Relaxed structures: Pm-3m ThRh3(111) on P63/mmc Cr2AlC(0001)

1 cell of ThRh3(111) on 4 of Cr2AlC(0001), with [1-10] along [11-20]; the film is strained by −2.5% and −2.5% in the plane and +2.2% along its normal. The learned potential PET-MAD placed the film on the substrate, for up to three pairs of terminations. DFT then relaxed up to 6 Å on each side of the interface, with the rest of the substrate held and the rest of the film rigid, and the same atoms of each slab alone.

The interface (8 Al, 8 C, 16 Cr, 15 Rh and 5 Th atoms), relaxed in r2SCAN+rVV10:
52
Lattice="5.6485 0 0 -2.8242 4.8917 0 0 0 35.84" pbc="T T F"
Cr 0.002 1.631 6.61
Cr 2.827 1.631 6.61
Cr -1.41 4.077 6.61
Cr 1.414 4.077 6.61
C 0.002 0.001 7.621
C 2.826 0.001 7.621
C -1.411 2.447 7.621
C 1.414 2.447 7.621
Cr 1.416 0.817 8.715
Cr 4.24 0.817 8.715
Cr 0.004 3.262 8.715
Cr 2.828 3.262 8.715
Al 0 1.631 10.815
Al 2.824 1.631 10.815
Al -1.412 4.076 10.815
Al 1.412 4.076 10.815
Cr 1.416 0.812 12.893
Cr 4.24 0.806 12.897
Cr 0.009 3.261 12.897
Cr 2.823 3.261 12.897
C -1.409 2.442 13.95
C 1.415 2.446 13.968
C 0.006 4.887 13.968
C 2.824 4.886 13.968
Cr 0 1.629 15.01
Cr 2.832 1.63 15.011
Cr -1.409 4.068 15.011
Cr 1.416 4.072 15.063
Al 1.416 0.81 17.144
Al 4.242 0.874 17.088
Al -0.05 3.223 17.088
Al 2.883 3.224 17.087
Rh 0.02 1.615 19.111
Rh 2.813 1.614 19.107
Rh -1.407 4.088 19.107
Th 1.416 4.069 19.728
Th 4.227 2.445 21.73
Rh 0.015 0.017 21.886
Rh 2.786 0.016 21.879
Rh 1.399 2.416 21.887
Th 1.394 0.822 24.267
Rh 4.218 0.815 24.261
Rh -0.019 3.267 24.267
Rh 2.805 3.268 24.268
Rh -0.037 1.643 26.644
Rh 2.819 1.645 26.648
Rh -1.433 4.059 26.64
Th 1.394 4.081 26.655
Rh 2.784 0.015 28.949
Rh 1.39 2.42 28.947
Rh 0.009 0.018 28.951
Th 4.216 2.446 29.2

The strained slab of Pm-3m ThRh3(111) alone (15 Rh and 5 Th atoms), relaxed in r2SCAN+rVV10:
20
Lattice="5.6485 0 0 -2.8242 4.8917 0 0 0 23.04" pbc="T T F"
Th 1.43 4.054 6.586
Rh 0.027 1.602 6.83
Rh 2.824 1.598 6.825
Rh -1.395 4.074 6.824
Th 4.237 2.432 9.124
Rh 1.413 2.451 9.125
Rh 0.023 4.865 9.123
Rh 2.81 4.869 9.123
Th 1.41 0.806 11.523
Rh 4.235 0.799 11.517
Rh -0.003 3.251 11.523
Rh 2.822 3.252 11.524
Rh -0.021 1.626 13.899
Rh 2.836 1.629 13.903
Rh -1.416 4.042 13.896
Th 1.411 4.065 13.91
Rh 0.026 0.002 16.206
Rh 1.407 2.403 16.203
Rh -0.023 4.89 16.204
Th 4.233 2.43 16.455

The interface (8 Al, 8 C, 16 Cr, 15 Rh and 5 Th atoms), relaxed in r2SCAN+rVV10:
52
Lattice="5.6485 0 0 -2.8242 4.8917 0 0 0 35.84" pbc="T T F"
Al -0.005 1.637 6.564
Al 2.819 1.637 6.564
Al -1.417 4.082 6.564
Al 1.407 4.082 6.564
Cr 1.412 0.818 8.74
Cr 4.236 0.818 8.74
Cr 0 3.264 8.74
Cr 2.824 3.264 8.74
C 0 0.004 9.797
C 2.824 0.004 9.797
C -1.412 2.45 9.797
C 1.412 2.45 9.797
Cr 0.001 1.633 10.879
Cr 2.825 1.633 10.879
Cr -1.411 4.079 10.879
Cr 1.413 4.079 10.879
Al 1.413 0.818 12.948
Al 4.238 0.809 12.959
Al 0.008 3.267 12.959
Al 2.818 3.267 12.96
Cr 2.791 1.612 15.048
Cr -1.412 4.118 15.048
Cr 0.037 1.611 15.052
Cr 1.413 4.077 15.096
C -1.413 2.448 16.032
C 1.412 2.459 16.155
C 0.014 4.885 16.15
C 2.814 4.888 16.155
Cr 2.894 3.223 17.149
Cr 1.419 0.813 17.236
Cr 4.234 0.899 17.151
Cr -0.072 3.224 17.151
Rh 0.04 1.608 19.306
Rh 2.776 1.606 19.308
Rh -1.414 4.131 19.309
Th 1.408 4.079 19.657
Rh 0.009 0.02 21.894
Rh 2.796 0.017 21.896
Rh 1.4 2.43 21.895
Th 4.226 2.452 21.892
Th 1.394 0.828 24.314
Rh 4.218 0.821 24.308
Rh -0.019 3.273 24.314
Rh 2.806 3.274 24.315
Rh -0.037 1.648 26.69
Rh 2.82 1.651 26.694
Rh -1.432 4.064 26.686
Th 1.394 4.087 26.701
Rh 0.01 0.024 28.997
Rh 2.785 0.02 28.995
Rh 1.391 2.425 28.994
Th 4.217 2.452 29.246
